Relaxed structures: Fm-3m Ag(111) on P-1 Bi4O7(110)

9 cells of Ag(111) on 1 of Bi4O7(110), with [2-31] along [001]; the film is strained by +2.7% and −2.9% in the plane and +0.2% along its normal. The learned potential PET-MAD placed the film on the substrate, for up to three pairs of terminations. DFT then relaxed up to 6 Å on each side of the interface, with the rest of the substrate held and the rest of the film rigid, and the same atoms of each slab alone.

The interface (Ag45Bi40O70), relaxed in r2SCAN+rVV10:
155
Lattice="7.8012 0 0 -1.9497 8.2982 0 0 0 50.4" pbc="T T F"
Bi 6.287 2.328 6.804
O 4.733 1.158 7.415
O 0.072 1.221 7.453
Bi 0.501 5.342 7.932
O 2.616 4.084 8.171
Bi 4.113 5.711 8.169
O 6.258 3.802 8.302
O -1.087 6.769 8.279
O 2.11 6.794 8.286
Bi 0.489 0.257 9.247
O 2.406 1.137 9.197
Bi 4.33 0.348 9.274
O 4.33 7.778 9.383
O 0.598 4.831 9.961
Bi 2.497 3.35 10.161
O 4.205 5.008 10.15
O 4.678 2.123 10.319
O 0.061 1.969 10.389
Bi 6.367 3.526 10.504
O -1.147 7.628 11.086
O 2.082 7.733 11.138
Bi 4.267 6.594 11.815
Bi 0.494 6.382 11.933
O 2.693 5.287 12.6
O 5.894 5.418 12.721
Bi 0.389 1.158 13.142
Bi 4.265 1.248 13.335
O 1.96 2.637 13.349
O 6.607 2.664 13.295
O 0.64 7.992 13.5
O 4.044 8.126 13.678
O 0.394 5.219 14.36
Bi 2.332 4.38 14.471
Bi 6.232 4.38 14.471
O 4.27 3.541 14.582
O 0.619 0.633 15.264
O 4.023 0.767 15.442
O 2.703 6.123 15.593
O 5.858 6.095 15.647
Bi 0.398 7.511 15.607
Bi 4.274 7.601 15.801
O 6.571 3.341 16.221
O 1.97 3.473 16.343
Bi 4.15 2.392 17.006
Bi 0.386 2.142 17.165
O 2.566 1.061 17.829
O 5.766 1.192 17.949
Bi 6.113 5.231 18.37
O 4.53 6.736 18.524
Bi 2.188 5.32 18.564
O -0.117 6.709 18.578
O 0.513 3.766 18.729
O 3.916 3.9 18.907
O 0.266 0.993 19.589
Bi 2.204 0.154 19.7
Bi 6.105 0.154 19.7
O 2.192 7.613 19.811
O 6.344 4.706 20.493
O 1.946 4.84 20.671
O 2.576 1.897 20.822
Bi 0.271 3.285 20.836
O 5.73 1.869 20.876
Bi 4.147 3.375 21.029
O 4.494 7.413 21.45
O -0.107 7.545 21.571
Bi 2.073 6.464 22.235
Bi 6.11 6.214 22.394
O 0.489 5.133 23.057
O 3.689 5.265 23.178
Bi 5.986 1.004 23.599
Bi 2.061 1.094 23.793
O -0.244 2.483 23.807
O 4.402 2.51 23.752
O -1.564 7.838 23.958
O 1.839 7.972 24.135
O 5.991 5.065 24.818
Bi 0.127 4.226 24.929
Bi 4.028 4.226 24.929
O 2.065 3.387 25.04
O 6.216 0.48 25.722
O 1.819 0.614 25.9
O 3.653 5.942 26.105
O 0.499 5.969 26.05
Bi 5.995 7.358 26.065
Bi 2.07 7.447 26.258
O 4.367 3.187 26.679
O -0.234 3.319 26.8
Bi 1.992 2.17 27.496
Bi 6 2.042 27.637
O 0.414 0.756 28.248
O 3.535 1.168 28.61
Bi 3.743 5.087 28.693
O 2.205 6.531 28.855
O 6.29 3.617 29.192
Bi 0.052 5.329 29.222
O 1.816 3.9 29.384
O 5.095 6.607 29.87
O 6.061 1.036 30.074
Bi 0.176 0.231 30.253
O -0.055 7.459 30.343
Bi 2.003 8.29 30.375
O 4.111 4.218 30.719
O 0.492 2.106 31.123
Bi 6.208 2.973 31.2
O -0.287 4.781 31.292
Bi 2.144 3.494 31.525
O 3.286 1.703 31.859
Bi 4.815 5.974 31.92
O 2.817 6.516 32.091
O 5.588 8.017 32.309
Ag 3.402 1.222 34.027
Ag -0.052 4.869 34.051
Ag 2.109 6.716 34.146
Ag -0.681 7.636 34.09
Ag 6.242 0.243 34.176
Ag 0.578 2.115 34.204
Ag 5.611 2.977 34.29
Ag 2.754 3.962 34.378
Ag 4.988 5.679 34.609
Ag 0.473 6.487 36.45
Ag 4.59 0.053 36.466
Ag 1.831 0.949 36.497
Ag 6.785 1.819 36.569
Ag 3.969 2.8 36.59
Ag 1.097 3.7 36.572
Ag 5.508 7.427 36.614
Ag 6.205 4.576 36.675
Ag 3.229 5.591 36.659
Ag 0.145 0.726 38.922
Ag 5.129 1.648 38.922
Ag 2.312 2.57 38.922
Ag -0.505 3.492 38.922
Ag 4.479 4.414 38.922
Ag 1.662 5.336 38.922
Ag -1.155 6.258 38.922
Ag 3.829 7.18 38.922
Ag 1.012 8.102 38.922
Ag 6.307 0.482 41.266
Ag 3.49 1.404 41.266
Ag 0.673 2.326 41.266
Ag 5.657 3.248 41.266
Ag 2.84 4.17 41.266
Ag 0.023 5.092 41.266
Ag 5.007 6.014 41.266
Ag 2.19 6.936 41.266
Ag -0.627 7.858 41.266
Ag 4.669 0.231 43.631
Ag 1.852 1.153 43.631
Ag 6.836 2.075 43.631
Ag 4.019 2.997 43.631
Ag 1.202 3.919 43.631
Ag 6.186 4.841 43.631
Ag 3.369 5.763 43.631
Ag 0.552 6.685 43.631
Ag 5.536 7.607 43.631

The strained slab of Fm-3m Ag(111) alone (Ag45), relaxed in r2SCAN+rVV10:
45
Lattice="7.8012 0 0 -1.9497 8.2982 0 0 0 23.04" pbc="T T F"
Ag 6.239 0.23 6.812
Ag 3.42 1.159 6.813
Ag 0.602 2.079 6.811
Ag 5.591 2.996 6.811
Ag 2.768 3.925 6.809
Ag -0.045 4.846 6.811
Ag 4.939 5.762 6.811
Ag 2.119 6.691 6.812
Ag -0.697 7.612 6.812
Ag 1.785 0.914 9.176
Ag 6.769 1.832 9.176
Ag 3.951 2.763 9.173
Ag 1.134 3.678 9.177
Ag 6.118 4.599 9.174
Ag 3.299 5.527 9.174
Ag 0.484 6.446 9.178
Ag 5.469 7.363 9.174
Ag 2.65 8.293 9.176
Ag 0.148 0.682 11.521
Ag 5.133 1.604 11.521
Ag 2.316 2.526 11.521
Ag -0.501 3.448 11.521
Ag 4.483 4.37 11.521
Ag 1.666 5.292 11.521
Ag -1.151 6.215 11.521
Ag 3.833 7.136 11.521
Ag 1.016 8.059 11.521
Ag 6.311 0.438 13.865
Ag 3.494 1.36 13.865
Ag 0.676 2.282 13.865
Ag 5.661 3.204 13.865
Ag 2.844 4.126 13.865
Ag 0.027 5.048 13.865
Ag 5.011 5.97 13.865
Ag 2.194 6.892 13.865
Ag -0.623 7.814 13.865
Ag 4.672 0.187 16.231
Ag 1.855 1.109 16.231
Ag 6.839 2.031 16.231
Ag 4.022 2.953 16.231
Ag 1.205 3.875 16.231
Ag 6.189 4.797 16.231
Ag 3.372 5.719 16.231
Ag 0.555 6.641 16.231
Ag 5.54 7.563 16.231

The interface (Ag45Bi40O70), relaxed in r2SCAN+rVV10:
155
Lattice="7.8012 0 0 -1.9497 8.2982 0 0 0 50.4" pbc="T T F"
Bi 2.524 2.002 6.795
O 4.434 1.178 7.218
O 0.524 1.265 7.221
Bi 0.451 5.276 7.821
O 2.637 3.734 8.027
Bi 4.598 5.578 7.999
O -1.169 6.715 8.094
O 1.999 6.738 8.138
O 6.193 4.111 8.292
Bi 0.487 0.311 9.033
O 2.453 1.141 8.976
Bi 4.389 0.245 9.051
O 4.401 7.742 9.091
O 0.736 4.788 9.86
O 4.112 5.007 9.992
O 0.095 1.998 10.209
O 4.754 2.01 10.167
Bi 2.509 3.403 10.171
Bi 6.333 3.474 10.346
O -1.089 7.644 10.827
O 2.122 7.716 10.977
Bi 4.264 6.601 11.65
Bi 0.507 6.398 11.74
O 2.693 5.287 12.43
O 5.894 5.418 12.551
Bi 0.389 1.158 12.972
O 6.607 2.664 13.125
Bi 4.265 1.248 13.165
O 1.96 2.637 13.18
O 0.64 7.992 13.331
O 4.044 8.126 13.508
O 0.394 5.219 14.19
Bi 2.332 4.38 14.302
Bi 6.232 4.38 14.302
O 4.27 3.541 14.413
O 0.619 0.633 15.095
O 4.023 0.767 15.272
O 2.703 6.123 15.423
Bi 0.398 7.511 15.438
O 5.858 6.095 15.478
Bi 4.274 7.601 15.631
O 6.571 3.341 16.052
O 1.97 3.473 16.173
Bi 4.15 2.392 16.837
Bi 0.386 2.142 16.995
O 2.566 1.061 17.659
O 5.766 1.192 17.78
Bi 6.113 5.231 18.201
Bi 2.188 5.32 18.394
O -0.117 6.709 18.409
O 4.53 6.736 18.354
O 0.513 3.766 18.559
O 3.916 3.9 18.737
O 0.266 0.993 19.419
Bi 2.204 0.154 19.53
Bi 6.105 0.154 19.53
O 2.192 7.613 19.641
O 6.344 4.706 20.324
O 1.946 4.84 20.501
O 2.576 1.897 20.652
O 5.73 1.869 20.707
Bi 0.271 3.285 20.666
Bi 4.147 3.375 20.86
O 4.494 7.413 21.281
O -0.107 7.545 21.402
Bi 2.073 6.464 22.065
Bi 6.11 6.214 22.224
O 0.489 5.133 22.888
O 3.689 5.265 23.009
Bi 5.986 1.004 23.43
Bi 2.061 1.094 23.623
O -0.244 2.483 23.637
O 4.402 2.51 23.583
O -1.564 7.838 23.788
O 1.839 7.972 23.966
O 5.991 5.065 24.648
Bi 0.127 4.226 24.759
Bi 4.028 4.226 24.759
O 2.065 3.387 24.87
O 6.216 0.48 25.552
O 1.819 0.614 25.73
O 3.653 5.942 25.935
O 0.499 5.969 25.881
Bi 5.995 7.358 25.895
Bi 2.07 7.447 26.089
O 4.367 3.187 26.509
O -0.234 3.319 26.631
Bi 1.953 2.197 27.34
Bi 5.974 1.992 27.427
O 0.333 0.867 28.059
O 3.49 1.109 28.429
Bi -0.021 5.126 28.742
Bi 3.906 5.119 28.673
O 2.394 6.655 28.839
O 5.477 6.569 28.916
O 6.221 3.586 28.986
O 1.711 3.818 29.151
Bi 7.773 0.066 29.996
O 5.832 0.938 30.003
O -0.027 7.458 30.121
Bi 1.977 8.288 30.137
O 4.089 4.278 30.661
O 0.408 1.921 30.887
O -0.308 4.796 30.9
Bi 5.931 3.059 31.076
Bi 2.106 3.294 31.273
O 3.467 1.613 31.474
O 1.992 7.032 31.855
O 5.667 7.491 31.909
Bi -0.158 6.508 32.12
Ag 6.709 0.36 33.986
Ag 3.834 1.339 33.95
Ag 2.582 6.849 34.12
Ag 0.977 2.261 34.222
Ag 6.011 3.131 34.22
Ag 3.181 4.073 34.242
Ag 5.34 5.869 34.247
Ag 0.382 4.952 34.428
Ag -0.276 7.906 34.523
Ag 5.455 1.495 36.448
Ag 2.678 2.38 36.521
Ag 4.181 7.061 36.506
Ag 0.4 0.645 36.632
Ag -0.17 3.367 36.628
Ag 4.831 4.273 36.581
Ag 2.059 5.203 36.599
Ag -0.829 6.152 36.645
Ag 1.44 7.946 36.596
Ag 2.135 0.822 38.921
Ag 7.119 1.744 38.921
Ag 4.302 2.666 38.921
Ag 1.485 3.588 38.921
Ag 6.469 4.51 38.921
Ag 3.652 5.432 38.921
Ag 0.835 6.354 38.921
Ag 5.82 7.276 38.921
Ag 3.003 8.198 38.921
Ag 6.591 0.144 41.265
Ag 3.774 1.066 41.265
Ag 0.957 1.988 41.265
Ag 5.941 2.91 41.265
Ag 3.124 3.832 41.265
Ag 0.307 4.754 41.265
Ag 5.292 5.676 41.265
Ag 2.474 6.598 41.265
Ag -0.342 7.52 41.265
Ag 0.428 0.395 43.631
Ag 5.413 1.317 43.631
Ag 2.596 2.239 43.631
Ag -0.221 3.161 43.631
Ag 4.763 4.083 43.631
Ag 1.946 5.005 43.631
Ag -0.871 5.927 43.631
Ag 4.113 6.849 43.631
Ag 1.296 7.771 43.631
